Relaxed structures: P63/mmc Ta2GaC(0001) on P42/mnm IrO2(101)

6 cells of Ta2GaC(0001) on 2 of IrO2(101), with [1-100] along [10-1]; the film is strained by +2.1% and −3.8% in the plane and +0.8% along its normal. The learned potential PET-MAD placed the film on the substrate, for up to three pairs of terminations. DFT then relaxed up to 6 Å on each side of the interface, with the rest of the substrate held and the rest of the film rigid, and the same atoms of each slab alone.

The interface (12 C, 12 Ga, 20 Ir, 40 O and 24 Ta atoms), relaxed in r2SCAN+rVV10:
108
Lattice="0 5.4736 0 -8.9403 0 0 0 0 38.4" pbc="T T F"
O -7.572 0.692 6.706
O -3.102 0.692 6.706
O -8.082 3.43 6.704
O -3.611 3.43 6.704
Ir -8.826 1.889 7.505
Ir -4.356 1.889 7.505
Ir -6.824 4.625 7.505
Ir -2.353 4.625 7.505
O -5.34 0.245 8.273
O -0.87 0.245 8.273
O -5.842 2.982 8.271
O -1.372 2.982 8.271
O -8.109 1.629 9.308
O -3.639 1.629 9.308
O -7.534 4.37 9.31
O -3.064 4.37 9.31
Ir -4.491 0.001 10.064
Ir -0.021 0.001 10.064
Ir -6.687 2.737 10.063
Ir -2.217 2.737 10.063
O -5.859 1.118 10.87
O -1.389 1.118 10.87
O -5.319 3.854 10.87
O -0.849 3.854 10.87
O -7.56 2.519 11.863
O -3.09 2.519 11.863
O -8.085 5.256 11.863
O -3.615 5.256 11.863
Ir -6.705 0.909 12.659
Ir -2.235 0.909 12.659
Ir -4.47 3.646 12.659
Ir 0 3.646 12.659
O -5.309 2.025 13.44
O -0.833 2.019 13.445
O -5.872 4.755 13.445
O -1.395 4.762 13.44
O -3.074 0.706 14.449
O -3.631 3.443 14.449
O -7.538 0.719 14.452
O -8.107 3.456 14.452
Ir -4.487 1.823 15.228
Ir -0.005 1.83 15.237
Ir -6.7 4.567 15.237
Ir -2.219 4.559 15.228
O -5.294 0.189 15.977
O -0.805 0.178 15.976
O -5.9 2.915 15.976
O -1.411 2.926 15.977
O -3.667 1.599 17.037
O -3.038 4.336 17.037
O -8.158 1.716 17.078
O -7.488 4.452 17.078
Ir -8.878 0.09 17.924
Ir -2.326 2.699 17.888
Ir -6.767 2.827 17.924
Ir -4.379 5.436 17.889
O -1.645 0.908 18.445
O -5.06 3.644 18.445
O -5.795 1.189 18.688
O -0.911 3.926 18.688
Ta -7.167 1.289 20.15
Ta -4.123 1.266 20.17
Ta -1.081 1.314 20.241
Ta -8.48 4.026 20.15
Ta -2.583 4.003 20.17
Ta -5.626 4.051 20.241
C -5.606 0.391 21.421
C -2.599 0.398 21.397
C -4.108 3.135 21.396
C -1.101 3.128 21.42
C -8.57 0.363 21.501
C -7.077 3.1 21.501
Ta -5.577 2.188 22.687
Ta -2.623 2.195 22.685
Ta -4.083 4.932 22.685
Ta -1.13 4.925 22.687
Ta -8.572 2.224 22.753
Ta -7.075 4.961 22.754
Ga -7.078 1.244 24.879
Ga -4.098 1.244 24.879
Ga -1.118 1.244 24.879
Ga -8.568 3.981 24.879
Ga -5.588 3.981 24.879
Ga -2.608 3.981 24.879
Ta -8.569 2.214 27.04
Ta -5.589 2.214 27.04
Ta -2.609 2.214 27.04
Ta -7.079 4.951 27.04
Ta -4.099 4.951 27.04
Ta -1.119 4.951 27.04
C -8.568 0.401 28.307
C -5.588 0.401 28.307
C -2.608 0.401 28.307
C -7.078 3.138 28.307
C -4.098 3.138 28.307
C -1.117 3.138 28.307
Ta -7.078 1.332 29.558
Ta -4.098 1.332 29.558
Ta -1.118 1.332 29.558
Ta -8.568 4.069 29.558
Ta -5.588 4.069 29.558
Ta -2.608 4.069 29.558
Ga -8.567 2.252 31.705
Ga -5.587 2.252 31.705
Ga -2.607 2.252 31.705
Ga -7.077 4.989 31.705
Ga -4.097 4.989 31.705
Ga -1.117 4.989 31.705

The strained slab of P63/mmc Ta2GaC(0001) alone (12 C, 12 Ga and 24 Ta atoms), relaxed in r2SCAN+rVV10:
48
Lattice="0 5.4736 0 -8.9403 0 0 0 0 25.6" pbc="T T F"
Ta -7.085 1.316 7.091
Ta -4.105 1.316 7.091
Ta -1.125 1.316 7.091
Ta -8.575 4.053 7.091
Ta -5.595 4.053 7.091
Ta -2.615 4.053 7.091
C -8.575 0.404 8.293
C -5.595 0.404 8.293
C -2.615 0.404 8.293
C -7.085 3.14 8.293
C -4.105 3.14 8.293
C -1.125 3.14 8.293
Ta -8.575 2.22 9.553
Ta -5.595 2.22 9.553
Ta -2.615 2.22 9.553
Ta -7.085 4.957 9.553
Ta -4.105 4.957 9.553
Ta -1.125 4.957 9.553
Ga -7.085 1.246 11.731
Ga -4.105 1.246 11.731
Ga -1.125 1.246 11.731
Ga -8.575 3.983 11.731
Ga -5.595 3.983 11.731
Ga -2.615 3.983 11.731
Ta -8.576 2.217 13.891
Ta -5.596 2.217 13.891
Ta -2.615 2.217 13.891
Ta -7.086 4.954 13.891
Ta -4.106 4.954 13.891
Ta -1.125 4.954 13.891
C -8.574 0.403 15.158
C -5.594 0.403 15.158
C -2.614 0.403 15.158
C -7.084 3.14 15.158
C -4.104 3.14 15.158
C -1.124 3.14 15.158
Ta -7.085 1.335 16.41
Ta -4.104 1.335 16.41
Ta -1.124 1.335 16.41
Ta -8.575 4.071 16.41
Ta -5.595 4.071 16.41
Ta -2.614 4.071 16.41
Ga -8.574 2.254 18.556
Ga -5.594 2.254 18.556
Ga -2.614 2.254 18.556
Ga -7.084 4.991 18.556
Ga -4.104 4.991 18.556
Ga -1.124 4.991 18.556
